Relaxed point defects in CdTe (F-43m)

Each is one defect in a periodic cell, named by the atoms that it adds and removes. Nearby atoms may have rearranged, and its site needn't be the most stable one. Unless it was free, the lattice is the bulk crystal's, which may come from another functional.

One interstitial S atom (Cd27STe27), relaxed in r2SCAN:
55
Lattice="9.8365 0 -9.8365 0 9.8365 -9.8365 9.8365 9.8365 0" pbc="T T T"
Te 18.146 17.959 -18.16
Te 11.535 11.569 -17.971
Te 14.765 14.757 -17.99
Cd 16.551 19.59 -16.525
Cd 9.867 13.199 -16.331
Cd 13.134 16.427 -16.333
Te 14.937 18.022 -14.874
Te 11.477 8.151 -14.793
Te 8.229 11.435 -14.822
Te 14.74 11.473 -14.763
Te 18.069 14.74 -14.821
Te 11.453 14.813 -14.685
Cd 9.842 9.816 -13.154
Cd 13.095 13.126 -13.111
Cd 16.423 16.355 -13.142
S 12.781 17.638 -12.428
Te 18.004 11.523 -11.568
Te 11.488 4.922 -11.496
Te 14.772 8.147 -11.499
Te 8.206 8.167 -11.506
Te 11.487 11.418 -11.502
Te 8.087 14.554 -11.463
Te 14.83 14.66 -11.497
Te 4.934 11.51 -11.434
Te 10.825 17.668 -10.916
Cd 3.399 6.501 -9.866
Cd 6.567 9.811 -9.873
Cd 13.147 9.817 -9.859
Cd 6.555 16.333 -9.86
Cd 9.785 0.342 -9.766
Cd 6.578 3.252 -9.821
Cd 13.144 3.356 -9.834
Cd 9.843 6.565 -9.844
Cd 9.861 13.055 -9.832
Te 8.214 4.902 -8.209
Te 4.903 8.201 -8.219
Te 11.51 8.162 -8.209
Te 8.206 11.408 -8.2
Te 14.816 11.395 -8.214
Te 11.562 14.631 -8.221
Cd 6.536 6.536 -6.606
Cd 9.858 9.781 -6.576
Cd 13.152 13.021 -6.58
Cd 6.581 13.08 -6.574
Cd 9.922 16.323 -6.64
Cd 3.279 9.826 -6.548
Te 4.917 4.869 -4.966
Te 8.156 8.173 -4.954
Te 11.455 11.451 -4.944
Cd 3.477 0.209 -3.448
Cd 6.526 3.188 -3.371
Cd 0.03 3.324 -3.32
Cd 3.302 6.539 -3.322
Cd 9.597 6.454 -3.263
Cd 6.534 9.819 -3.304

One interstitial S atom (Cd27STe27, charge +1, atomic moments summing to 0.6 μB), loosely relaxed in r2SCAN:
55
Lattice="9.8365 0 -9.8365 0 9.8365 -9.8365 9.8365 9.8365 0" pbc="T T T"
Te 18.085 17.96 -18.133
Te 11.546 11.566 -17.973
Te 14.777 14.745 -17.998
Cd 16.503 19.618 -16.5
Cd 13.117 9.829 -16.378
Cd 13.127 16.408 -16.383
Te 14.882 18.007 -14.859
Te 11.484 8.157 -14.788
Te 8.225 11.426 -14.816
Te 14.748 11.474 -14.768
Te 18.065 14.738 -14.82
Te 11.471 14.789 -14.716
Cd 9.847 9.816 -13.151
Cd 16.356 9.822 -13.136
Cd 13.088 13.102 -13.123
Cd 16.447 16.365 -13.144
S 12.791 17.623 -12.349
Te 18.02 11.503 -11.568
Te 11.485 4.922 -11.5
Te 14.763 8.149 -11.504
Te 8.211 8.17 -11.505
Te 11.493 11.413 -11.502
Te 8.081 14.556 -11.465
Te 14.833 14.656 -11.523
Te 4.957 11.522 -11.414
Te 10.818 17.654 -10.944
Cd 9.849 6.566 -9.851
Cd 6.596 9.817 -9.867
Cd 13.141 9.807 -9.86
Cd 9.853 13.038 -9.86
Cd 6.597 3.26 -9.815
Cd 13.135 3.368 -9.839
Cd 3.46 6.464 -9.821
Cd 9.731 0.34 -9.684
Te 8.218 4.909 -8.21
Te 4.922 8.215 -8.214
Te 11.502 8.164 -8.212
Te 8.219 11.419 -8.194
Te 14.803 11.408 -8.231
Te 11.524 14.666 -8.244
Cd 6.55 6.541 -6.602
Cd 9.862 9.786 -6.577
Cd 6.584 13.078 -6.573
Cd 13.177 13.054 -6.595
Cd 9.901 16.356 -6.613
Cd 9.854 3.344 -6.51
Te 4.921 4.883 -4.964
Te 11.478 11.455 -4.953
Te 8.166 8.184 -4.942
Cd 3.529 0.242 -3.44
Cd 6.528 3.193 -3.383
Cd 0.036 3.326 -3.323
Cd 9.577 6.376 -3.333
Cd 3.296 6.541 -3.318
Cd 6.531 6.497 -0.038
